Relaxed structures from a DFT study of an O vacancy near the interface of SiO2 on Si(001)

They can include metastable forms and reference structures, such as a clean host or a free molecule. Learned potentials proposed many of the starting structures, and made any amorphous part.

A reaction's end (H7O85Si166, charge +1), relaxed in r2SCAN:
258
Lattice="12.1738 0 0 0 12.1738 0 -0.3008 0.1299 29.8115" pbc="T T T"
O 5.981 6.063 0.094
Si 9.36 11.25 0.092
O 3.813 1.381 0.202
Si 2.472 8.953 0.393
Si 2.26 0.923 0.526
O 10.417 10.088 0.463
Si 4.491 5.552 0.633
Si 11.74 7.676 0.624
Si 7.116 10.56 0.618
Si 5.291 1.911 0.695
Si 11.911 3.906 0.726
Si 7.469 6.611 0.665
Si 9.563 3.28 0.884
O 9.874 0.306 0.994
Si 2.322 10.98 1.672
Si 3.524 7.339 1.817
Si 6.114 0.069 1.921
Si 1.115 2.427 1.942
Si 7.208 8.583 1.925
Si 10.909 9.431 1.908
Si 8.416 4.958 2.03
Si 12.105 5.865 1.978
Si 4.821 3.729 2.062
Si 9.659 1.388 2.207
Si 4.172 11.55 3.142
Si 5.33 7.999 3.236
Si 0.514 10.41 3.156
Si 2.919 3.131 3.31
Si 1.769 6.634 3.253
Si 9.045 9.083 3.323
Si 7.806 0.677 3.429
Si 11.579 1.772 3.441
Si 6.643 4.273 3.404
Si 10.251 5.545 3.383
Si 1.121 8.539 4.537
Si 3.543 1.209 4.558
Si 5.989 6.165 4.64
Si 4.748 9.791 4.625
Si 10.875 3.666 4.691
Si 2.363 4.907 4.718
Si 8.441 10.948 4.666
Si 12.122 12.099 4.718
Si 7.202 2.469 4.785
Si 9.649 7.332 4.757
Si 1.776 0.597 6.014
Si 5.328 1.82 6.019
Si 0.52 4.292 6.046
Si 4.198 5.513 6.04
Si 11.52 7.957 6.018
Si 2.925 9.141 5.97
Si 6.591 10.353 6.008
Si 10.259 11.542 6.045
Si 9.061 3.058 6.078
Si 7.796 6.72 6.058
Si 9.663 1.212 7.399
Si 1.139 2.439 7.37
Si 4.766 3.657 7.385
Si 8.421 4.886 7.415
Si 12.096 6.12 7.393
Si 3.558 7.337 7.379
Si 7.193 8.541 7.408
Si 10.873 9.74 7.419
Si 2.35 10.952 7.377
Si 5.979 12.177 7.377
Si 7.814 0.617 8.734
Si 11.49 1.838 8.745
Si 4.163 11.556 8.746
Si 2.949 3.054 8.752
Si 6.589 4.252 8.76
Si 10.263 5.503 8.75
Si 1.747 6.704 8.755
Si 5.375 7.924 8.771
Si 9.031 9.124 8.768
Si 0.527 10.375 8.758
Si 3.554 1.217 10.107
Si 7.218 2.434 10.116
Si 10.889 3.672 10.108
Si 2.361 4.874 10.127
Si 5.966 6.072 10.134
Si 9.625 7.286 10.135
Si 1.119 8.53 10.097
Si 4.767 9.752 10.122
Si 8.42 10.971 10.101
Si -0.08 12.206 10.12
Si 10.249 11.595 11.448
Si 1.739 0.619 11.5
Si 5.384 1.819 11.464
Si 9.05 3.074 11.461
Si 0.553 4.246 11.488
Si 4.158 5.471 11.539
Si 7.795 6.66 11.501
Si 11.47 7.908 11.455
Si 2.938 9.117 11.461
Si 6.59 10.383 11.467
Si 9.664 1.26 12.81
Si -0.047 6.087 12.811
Si 7.157 8.526 12.782
Si 10.828 9.745 12.773
Si 2.309 10.92 12.811
Si 1.179 2.443 12.904
Si 4.796 3.61 12.872
Si 8.422 4.838 12.902
Si 3.519 7.326 12.876
Si 5.986 12.202 12.858
Si 8.96 9.195 14.089
Si 0.472 10.271 14.147
Si 7.835 0.729 14.185
Si 11.484 1.82 14.199
Si 10.323 5.492 14.16
Si 5.365 7.951 14.193
Si 4.127 11.524 14.161
Si 3.038 2.981 14.311
Si 6.58 4.196 14.298
Si 1.712 6.686 14.267
Si 9.652 7.392 15.392
Si 8.371 11.036 15.449
Si 5.96 6.122 15.522
Si -0.127 12.1 15.48
Si 10.924 3.664 15.555
Si 2.49 4.884 15.604
Si 0.991 8.481 15.641
Si 4.75 9.747 15.584
Si 3.578 1.073 15.664
Si 7.163 2.376 15.789
Si 7.928 6.566 16.671
Si 6.447 10.879 16.789
Si 10.265 11.339 16.792
Si 1.76 0.075 16.857
Si 8.953 3.545 16.868
Si 0.651 4.269 16.865
Si 11.133 8.337 16.933
Si 2.795 9.32 16.852
Si 5.545 1.02 17.021
Si 4.28 5.552 17.043
O 8.426 5.084 17.21
O 10.694 9.85 17.351
O 2.307 10.791 17.364
O 0.22 5.668 17.594
H 4.757 4.335 17.77
H 10.005 12.219 17.963
O 1.028 3.299 18.124
O 7.832 7.435 18.076
O 6.976 10.076 18.149
O 3.043 8.404 18.209
O 1.261 0.719 18.276
O 9.429 3.193 18.426
O 10.963 7.567 18.393
Si 4.138 7.296 18.666
Si 11.494 6.114 18.856
Si 7.042 8.628 18.857
Si 1.575 2.093 19.044
O 5.525 8.089 18.983
Si 4.606 1.363 19.204
O 3.184 2.193 19.253
Si 9.988 4.334 19.436
H 8.231 5.828 19.519
O 4.365 12.034 19.812
O 5.606 2.195 20.192
O 8.529 5.136 20.155
O 0.221 6.216 20.179
O 3.736 6.708 20.156
O 7.84 8.768 20.257
O 0.743 2.113 20.434
O 10.66 3.55 20.646
H 2.135 11.103 20.619
O 6.135 5.772 20.76
O 7.964 1.277 20.932
H 2.346 7.84 20.966
O 10.594 0.945 21.073
Si 3.485 11.431 21.064
Si 11.512 2.277 21.206
O 8.894 11.059 21.16
Si 6.631 2.023 21.424
Si 4.754 6.401 21.394
Si 7.368 5.044 21.472
Si 9.155 0.41 21.605
Si 0.449 6.915 21.624
O 1.623 8.014 21.579
Si 8.145 9.685 21.566
O 4.183 10.11 21.687
O 7.116 3.525 21.857
O 11.256 7.65 22.057
O 3.445 0.411 22.199
O 5.152 7.746 22.172
O 4.117 5.266 22.333
O 6.717 9.942 22.268
O 0.753 5.691 22.635
O 9.105 8.952 22.619
Si 5.258 9.315 22.579
O 5.939 1.242 22.666
O 11.778 2.658 22.748
O 7.887 5.901 22.713
O 9.054 0.619 23.209
Si 4.398 1.21 23.22
O 3.908 2.742 23.178
O 9.982 4.568 23.242
Si 10.38 8.231 23.274
Si 3.904 4.281 23.605
Si 11.021 3.513 23.899
Si 8.99 5.658 23.903
Si 1.073 5.351 24.177
O 9.795 7.018 24.189
O 11.292 9.171 24.225
O 5.017 9.455 24.178
O 2.479 4.588 24.268
O 11.309 0.246 24.431
Si 9.858 0.941 24.574
O 4.29 0.501 24.678
O 5.072 4.533 24.701
O 10.119 2.524 24.795
O -0.061 4.338 24.755
O 1.726 12.027 24.931
O 1.117 6.716 25.015
O 4.822 7.072 25.106
O 8.313 5.113 25.244
Si 5.454 8.524 25.441
O 7.081 8.498 25.588
Si 0.245 12.184 25.576
Si 3.114 0.132 25.742
O 9.049 0.411 25.841
Si 11.189 9.412 25.84
Si 4.949 5.655 25.872
O 9.595 9.459 26.092
O -0.22 10.783 26.281
O 0.332 1.346 26.529
Si 1.12 7.408 26.478
O 2.273 8.543 26.485
O 11.87 8.173 26.645
Si 8.08 9.273 26.616
O 2.926 1.418 26.716
O 3.333 11.023 26.697
Si 7.726 5.091 26.753
O 3.663 5.291 26.752
O 6.27 5.79 26.778
O 7.444 10.752 26.807
O 4.83 8.988 26.863
O 7.426 3.573 27.184
Si 3.335 9.501 27.241
Si 8.275 12.096 27.158
Si 1.568 1.947 27.441
O 1.753 3.569 27.593
O 1.377 6.227 27.575
O 7.277 1.051 27.714
O 8.746 5.885 27.73
Si 2.471 5.027 27.805
O 8.18 8.473 28.012
O 9.322 11.733 28.336
Si 7.28 2.517 28.393
Si 8.748 7.152 28.783
O 3.024 9.402 28.828
O 1.275 1.222 28.862
H -0.161 4.272 29.128
O 5.892 2.593 29.236
H 6.022 10.471 29.19
O 8.563 2.798 29.328
O 3.159 5.166 29.264
O 10.279 7.419 29.308
O 0.679 8.453 29.8

A reaction's end (H7O85Si166, charge +1), relaxed in r2SCAN:
258
Lattice="12.1738 0 0 0 12.1738 0 -0.3008 0.1299 29.8115" pbc="T T T"
O 5.986 6.071 0.093
Si 9.363 11.255 0.089
O 3.819 1.387 0.199
Si 2.478 8.955 0.402
Si 2.267 0.929 0.53
O 10.423 10.099 0.466
Si 4.497 5.559 0.635
Si 11.743 7.684 0.625
Si 7.12 10.564 0.616
Si 5.299 1.918 0.689
Si 11.916 3.91 0.73
Si 7.473 6.619 0.667
Si 9.568 3.287 0.886
O 9.872 0.318 0.984
Si 2.327 10.985 1.675
Si 3.528 7.341 1.824
Si 6.119 0.074 1.917
Si 1.12 2.431 1.947
Si 7.211 8.589 1.926
Si 10.914 9.437 1.91
Si 8.42 4.964 2.031
Si 12.108 5.871 1.978
Si 4.827 3.733 2.059
Si 9.663 1.392 2.206
Si 4.179 11.553 3.142
Si 5.335 8.002 3.24
Si 0.519 10.413 3.16
Si 2.926 3.133 3.311
Si 1.772 6.634 3.256
Si 9.049 9.085 3.324
Si 7.81 0.678 3.428
Si 11.583 1.771 3.442
Si 6.647 4.275 3.404
Si 10.255 5.547 3.385
Si 1.125 8.54 4.54
Si 3.548 1.21 4.56
Si 5.993 6.165 4.642
Si 4.752 9.794 4.628
Si 10.877 3.666 4.691
Si 2.366 4.907 4.721
Si 8.444 10.949 4.667
Si 12.125 12.1 4.721
Si 7.205 2.469 4.784
Si 9.652 7.333 4.758
Si 1.781 0.595 6.017
Si 5.333 1.818 6.021
Si 0.523 4.289 6.047
Si 4.201 5.512 6.042
Si 11.523 7.956 6.019
Si 2.929 9.141 5.973
Si 6.595 10.353 6.011
Si 10.261 11.542 6.048
Si 9.064 3.056 6.078
Si 7.8 6.719 6.059
Si 9.664 1.211 7.402
Si 1.142 2.437 7.372
Si 4.77 3.655 7.386
Si 8.423 4.884 7.416
Si 12.097 6.117 7.392
Si 3.561 7.335 7.382
Si 7.196 8.539 7.41
Si 10.876 9.738 7.421
Si 2.354 10.949 7.381
Si 5.982 12.175 7.381
Si 7.815 0.614 8.739
Si 11.492 1.834 8.746
Si 2.954 3.049 8.753
Si 6.592 4.25 8.763
Si 10.266 5.498 8.751
Si 1.749 6.7 8.755
Si 5.379 7.919 8.775
Si 9.035 9.119 8.769
Si 0.529 10.37 8.761
Si 4.167 11.55 8.752
Si 3.554 1.211 10.11
Si 7.216 2.432 10.121
Si 10.89 3.666 10.11
Si 2.364 4.869 10.124
Si 5.97 6.069 10.139
Si 9.628 7.28 10.135
Si 1.119 8.523 10.1
Si 4.771 9.744 10.128
Si 8.422 10.965 10.102
Si -0.08 12.202 10.121
Si 10.25 11.585 11.449
Si 1.737 0.615 11.503
Si 5.381 1.817 11.47
Si 9.052 3.067 11.464
Si 0.558 4.238 11.484
Si 4.156 5.468 11.54
Si 7.802 6.653 11.506
Si 11.471 7.897 11.459
Si 2.938 9.108 11.464
Si 6.597 10.373 11.473
Si 9.66 1.248 12.809
Si -0.041 6.072 12.812
Si 7.168 8.517 12.791
Si 10.827 9.734 12.774
Si 2.308 10.913 12.809
Si 1.175 2.439 12.908
Si 4.783 3.608 12.876
Si 8.428 4.831 12.908
Si 3.519 7.319 12.882
Si 5.989 12.195 12.856
Si 8.973 9.179 14.107
Si 0.472 10.257 14.145
Si 7.836 0.713 14.189
Si 11.478 1.805 14.197
Si 10.34 5.469 14.167
Si 5.37 7.942 14.192
Si 4.127 11.522 14.153
Si 3.022 2.988 14.325
Si 6.575 4.191 14.289
Si 1.709 6.675 14.276
Si 9.682 7.366 15.399
Si 5.965 6.113 15.518
Si 8.371 11.022 15.465
Si -0.128 12.084 15.471
Si 10.903 3.628 15.571
Si 2.467 4.885 15.64
Si 0.999 8.475 15.648
Si 4.758 9.748 15.57
Si 3.575 1.071 15.655
Si 7.15 2.372 15.774
Si 7.935 6.571 16.66
Si 2.815 9.316 16.842
Si 6.431 10.898 16.792
Si 10.269 11.339 16.796
Si 1.763 12.234 16.837
Si 8.914 3.534 16.881
Si 0.617 4.235 16.892
Si 5.538 1.022 17.01
Si 4.292 5.539 17.046
Si 11.149 8.344 16.956
O 8.416 5.085 17.206
O 10.703 9.853 17.367
O 2.318 10.783 17.355
O 0.098 5.603 17.646
H 4.764 4.319 17.768
O 7.862 7.604 17.928
H 10.019 12.225 17.964
O 1.253 0.708 18.249
O 1.037 3.296 18.163
O 3.081 8.399 18.192
O 6.899 10.149 18.196
O 9.343 3.132 18.435
O 11.004 7.602 18.459
Si 4.174 7.291 18.657
Si 11.213 6.043 18.768
Si 7.054 8.669 18.832
Si 1.597 2.061 19.036
O 5.562 8.063 18.989
Si 4.622 1.345 19.202
O 3.201 2.175 19.22
Si 9.757 4.297 19.49
O 4.36 12.026 19.825
O 5.595 2.188 20.193
O 3.731 6.72 20.15
O 7.875 8.82 20.218
O -0.062 5.959 20.29
O 8.528 4.83 20.375
O 0.813 2.033 20.457
O 10.915 3.631 20.453
H 11.927 5.032 20.612
H 2.119 11.095 20.595
O 6.121 5.769 20.748
H 2.335 7.639 20.729
O 10.556 1.024 21.035
O 7.97 1.45 20.997
O 1.511 7.988 21.116
O 8.807 11.164 21.109
Si 3.462 11.426 21.064
Si 11.556 2.288 21.151
Si 4.768 6.392 21.385
Si 6.565 2.074 21.478
Si 7.347 5.004 21.467
Si 8.125 9.753 21.521
Si 9.121 0.492 21.597
Si 0.402 6.973 21.614
O 4.147 10.106 21.703
O 6.855 3.57 22.026
O 11.255 7.747 22.032
O 3.386 0.399 22.208
O 5.124 7.745 22.177
O 6.693 9.945 22.233
O 4.076 5.277 22.318
O 5.895 1.167 22.649
O 0.816 5.798 22.62
O 9.126 9.079 22.584
Si 5.244 9.313 22.57
O 11.77 2.73 22.687
O 7.809 5.909 22.729
O 9.073 0.619 23.209
Si 4.365 1.186 23.217
O 3.904 2.731 23.171
O 9.97 4.618 23.188
Si 10.348 8.302 23.258
Si 3.908 4.275 23.581
Si 11 3.561 23.85
Si 8.949 5.691 23.86
O 9.758 7.063 24.119
O 2.469 4.576 24.241
Si 1.096 5.383 24.173
O 11.293 9.192 24.222
O 5.024 9.461 24.173
O 11.328 0.283 24.428
Si 9.872 0.969 24.566
O 4.273 0.495 24.684
O -0.08 4.398 24.695
O 5.061 4.541 24.686
O 10.122 2.56 24.75
O 1.152 6.742 25.012
O 1.723 12.021 24.957
O 4.812 7.083 25.107
O 8.359 5.135 25.242
Si 5.455 8.531 25.437
O 7.081 8.503 25.59
Si 0.242 12.201 25.589
Si 3.112 0.138 25.762
O 9.078 0.447 25.847
Si 11.187 9.425 25.841
Si 4.949 5.659 25.858
O 9.594 9.45 26.084
O -0.242 10.802 26.286
O 0.329 1.364 26.539
Si 1.133 7.428 26.483
O 2.278 8.568 26.493
O 11.877 8.183 26.634
Si 8.079 9.285 26.615
O 2.924 1.432 26.724
Si 7.743 5.106 26.738
O 3.666 5.293 26.744
O 3.339 11.04 26.729
O 6.279 5.791 26.752
O 7.458 10.773 26.784
O 4.838 9.001 26.861
O 7.446 3.587 27.177
Si 8.29 12.113 27.151
Si 3.348 9.513 27.256
Si 1.568 1.961 27.45
O 1.752 3.583 27.594
O 1.385 6.24 27.571
O 7.29 1.065 27.708
O 8.745 5.908 27.727
Si 2.478 5.038 27.803
O 8.179 8.496 28.018
O 9.327 11.734 28.331
Si 7.29 2.532 28.387
Si 8.749 7.17 28.783
O 3.04 9.397 28.841
O 1.276 1.234 28.869
H -0.156 4.274 29.132
O 5.899 2.602 29.229
H 6.029 10.474 29.186
O 8.57 2.811 29.327
O 3.167 5.179 29.26
O 10.281 7.434 29.306
O 0.685 8.457 29.801

A reaction's end (H7O85Si166, charge +1), relaxed in r2SCAN:
258
Lattice="12.1738 0 0 0 12.1738 0 -0.3008 0.1299 29.8115" pbc="T T T"
O 5.984 6.067 0.094
Si 9.364 11.254 0.086
O 3.817 1.385 0.199
Si 2.475 8.953 0.398
Si 2.265 0.927 0.53
O 10.424 10.098 0.463
Si 4.494 5.556 0.634
Si 11.741 7.681 0.625
Si 7.121 10.562 0.615
Si 5.296 1.915 0.69
Si 11.915 3.909 0.729
Si 7.471 6.614 0.668
Si 9.567 3.285 0.885
O 9.873 0.316 0.982
Si 2.327 10.982 1.673
Si 3.528 7.34 1.822
Si 6.119 0.071 1.917
Si 1.12 2.43 1.947
Si 7.212 8.586 1.925
Si 10.913 9.437 1.909
Si 8.42 4.961 2.032
Si 12.107 5.869 1.978
Si 4.825 3.731 2.06
Si 9.664 1.389 2.205
Si 4.178 11.552 3.141
Si 5.335 8.001 3.239
Si 0.519 10.412 3.158
Si 2.926 3.132 3.312
Si 1.772 6.634 3.256
Si 9.049 9.085 3.323
Si 7.811 0.676 3.428
Si 11.583 1.77 3.442
Si 6.647 4.273 3.405
Si 10.255 5.546 3.385
Si 1.126 8.54 4.54
Si 3.549 1.209 4.56
Si 5.994 6.165 4.64
Si 4.753 9.793 4.627
Si 10.879 3.665 4.692
Si 2.367 4.907 4.72
Si 8.445 10.949 4.667
Si -0.048 12.1 4.721
Si 7.207 2.468 4.784
Si 9.654 7.333 4.758
Si 1.782 0.595 6.017
Si 5.335 1.817 6.02
Si 0.524 4.29 6.047
Si 4.203 5.513 6.041
Si 11.525 7.956 6.02
Si 2.931 9.142 5.972
Si 6.596 10.352 6.01
Si 10.263 11.541 6.049
Si 9.066 3.056 6.079
Si 7.801 6.719 6.058
Si 9.666 1.211 7.402
Si 1.144 2.437 7.372
Si 4.773 3.656 7.385
Si 8.426 4.885 7.415
Si -0.073 6.118 7.394
Si 3.564 7.337 7.381
Si 7.199 8.539 7.41
Si 10.879 9.738 7.422
Si 2.356 10.95 7.382
Si 5.984 12.175 7.38
Si 7.818 0.614 8.739
Si 11.495 1.834 8.746
Si 10.269 5.5 8.75
Si 2.957 3.052 8.751
Si 6.594 4.251 8.761
Si 1.754 6.702 8.756
Si 5.383 7.921 8.775
Si 9.038 9.12 8.77
Si 0.533 10.371 8.763
Si 4.17 11.551 8.752
Si 3.559 1.215 10.108
Si 7.219 2.434 10.119
Si 10.894 3.668 10.108
Si 2.371 4.872 10.125
Si 5.974 6.07 10.138
Si 9.632 7.281 10.136
Si 1.126 8.524 10.103
Si 4.775 9.746 10.129
Si 8.425 10.966 10.103
Si -0.076 12.202 10.123
Si 1.743 0.618 11.501
Si 5.384 1.821 11.47
Si 9.056 3.069 11.461
Si 0.563 4.243 11.482
Si 4.164 5.469 11.544
Si 7.805 6.655 11.505
Si 11.476 7.899 11.459
Si 2.947 9.107 11.468
Si 6.6 10.375 11.475
Si 10.253 11.586 11.451
Si 9.665 1.253 12.809
Si -0.033 6.076 12.812
Si 7.17 8.518 12.791
Si 10.829 9.735 12.777
Si 2.316 10.917 12.807
Si 1.184 2.445 12.903
Si 4.793 3.61 12.883
Si 8.434 4.833 12.905
Si 3.531 7.319 12.89
Si 5.993 12.201 12.856
Si 8.972 9.177 14.108
Si 0.48 10.262 14.138
Si 7.84 0.72 14.189
Si 11.486 1.816 14.191
Si 10.342 5.476 14.161
Si 5.383 7.939 14.206
Si 4.133 11.523 14.155
Si 3.027 2.992 14.326
Si 6.589 4.192 14.296
Si 1.717 6.678 14.278
Si 9.683 7.365 15.4
Si 5.985 6.107 15.534
Si 8.37 11.027 15.459
Si -0.12 12.094 15.457
Si 10.916 3.642 15.564
Si 2.474 4.886 15.645
Si 1.006 8.483 15.641
Si 4.764 9.75 15.577
Si 3.581 1.074 15.655
Si 7.163 2.374 15.787
Si 7.955 6.561 16.684
Si 2.816 9.321 16.845
Si 6.438 10.901 16.797
Si 10.272 11.357 16.776
Si 1.765 12.238 16.832
Si 8.945 3.526 16.889
Si 0.616 4.263 16.899
Si 11.154 8.359 16.939
Si 5.543 1.026 17.015
Si 4.297 5.542 17.051
O 8.447 5.079 17.271
O 10.71 9.873 17.338
O 2.317 10.79 17.357
O 0.108 5.639 17.63
H 4.762 4.323 17.779
O 7.871 7.6 17.944
H 10.023 12.244 17.944
O 1.245 0.718 18.242
O 1.002 3.31 18.176
O 3.08 8.404 18.194
O 6.914 10.15 18.197
O 11.011 7.641 18.435
O 9.423 3.151 18.451
Si 4.173 7.296 18.66
Si 11.324 6.118 18.835
Si 7.058 8.671 18.838
Si 1.589 2.072 19.02
O 5.563 8.071 18.983
Si 4.612 1.361 19.198
O 3.188 2.191 19.207
Si 9.733 4.435 19.397
O 4.352 12.045 19.824
O 3.741 6.714 20.146
O 5.568 2.218 20.195
O 7.874 8.818 20.227
O -0.042 6.011 20.26
O 8.535 4.845 20.373
O 0.803 2.03 20.453
O 10.95 3.697 20.482
H 2.127 11.078 20.59
H 11.564 4.465 20.684
O 6.125 5.77 20.755
H 2.333 7.636 20.808
O 10.507 1.074 20.99
O 7.926 1.421 20.975
O 8.822 11.155 21.114
Si 3.462 11.43 21.062
Si 11.573 2.247 21.183
O 1.548 7.95 21.282
Si 4.767 6.396 21.388
Si 6.543 2.08 21.473
Si 7.352 5.01 21.471
Si 8.139 9.742 21.533
Si 9.089 0.493 21.585
Si 0.384 6.898 21.583
O 4.173 10.127 21.703
O 6.877 3.567 22.02
O 11.259 7.707 22.053
O 3.364 0.408 22.201
O 5.13 7.752 22.171
O 4.08 5.282 22.325
O 6.711 9.944 22.251
O 5.873 1.177 22.645
O 0.757 5.72 22.626
O 9.142 9.069 22.588
Si 5.255 9.317 22.573
O 11.756 2.715 22.701
O 7.823 5.905 22.732
O 9.074 0.643 23.193
Si 4.343 1.193 23.213
O 3.885 2.738 23.169
O 9.981 4.612 23.204
Si 10.366 8.284 23.261
Si 3.9 4.282 23.587
Si 10.997 3.554 23.883
Si 8.956 5.69 23.872
O 9.755 7.063 24.142
Si 1.079 5.369 24.172
O 11.292 9.191 24.231
O 5.025 9.459 24.175
O 2.47 4.588 24.258
O 11.315 0.279 24.429
Si 9.859 0.962 24.567
O 4.257 0.494 24.676
O -0.069 4.359 24.731
O 5.06 4.534 24.689
O 10.11 2.55 24.767
O 1.12 6.732 25.009
O 1.71 12.022 24.953
O 4.813 7.076 25.106
O 8.36 5.122 25.245
Si 5.453 8.526 25.437
O 7.079 8.497 25.592
Si 0.232 12.198 25.591
Si 3.099 0.132 25.757
O 9.052 0.428 25.833
Si 11.182 9.421 25.847
Si 4.95 5.654 25.86
O 9.589 9.452 26.094
O -0.251 10.803 26.293
O 0.32 1.362 26.54
Si 1.123 7.42 26.477
O 2.274 8.555 26.483
O 11.873 8.184 26.645
Si 8.074 9.277 26.619
O 2.916 1.424 26.722
Si 7.742 5.099 26.74
O 3.329 11.031 26.717
O 3.67 5.289 26.752
O 6.281 5.788 26.752
O 7.446 10.762 26.795
O 4.832 8.995 26.86
O 7.442 3.581 27.179
Si 3.34 9.504 27.248
Si 8.279 12.104 27.151
Si 1.562 1.957 27.45
O 1.751 3.579 27.594
O 1.383 6.235 27.568
O 7.285 1.06 27.709
O 8.745 5.899 27.73
Si 2.476 5.035 27.803
O 8.174 8.486 28.021
O 9.325 11.735 28.327
Si 7.287 2.527 28.389
Si 8.747 7.162 28.785
O 3.03 9.394 28.833
O 1.271 1.231 28.869
H -0.156 4.274 29.131
O 5.896 2.598 29.23
H 6.027 10.472 29.187
O 8.567 2.806 29.328
O 3.161 5.176 29.263
O 10.279 7.428 29.308
O 0.682 8.454 29.802
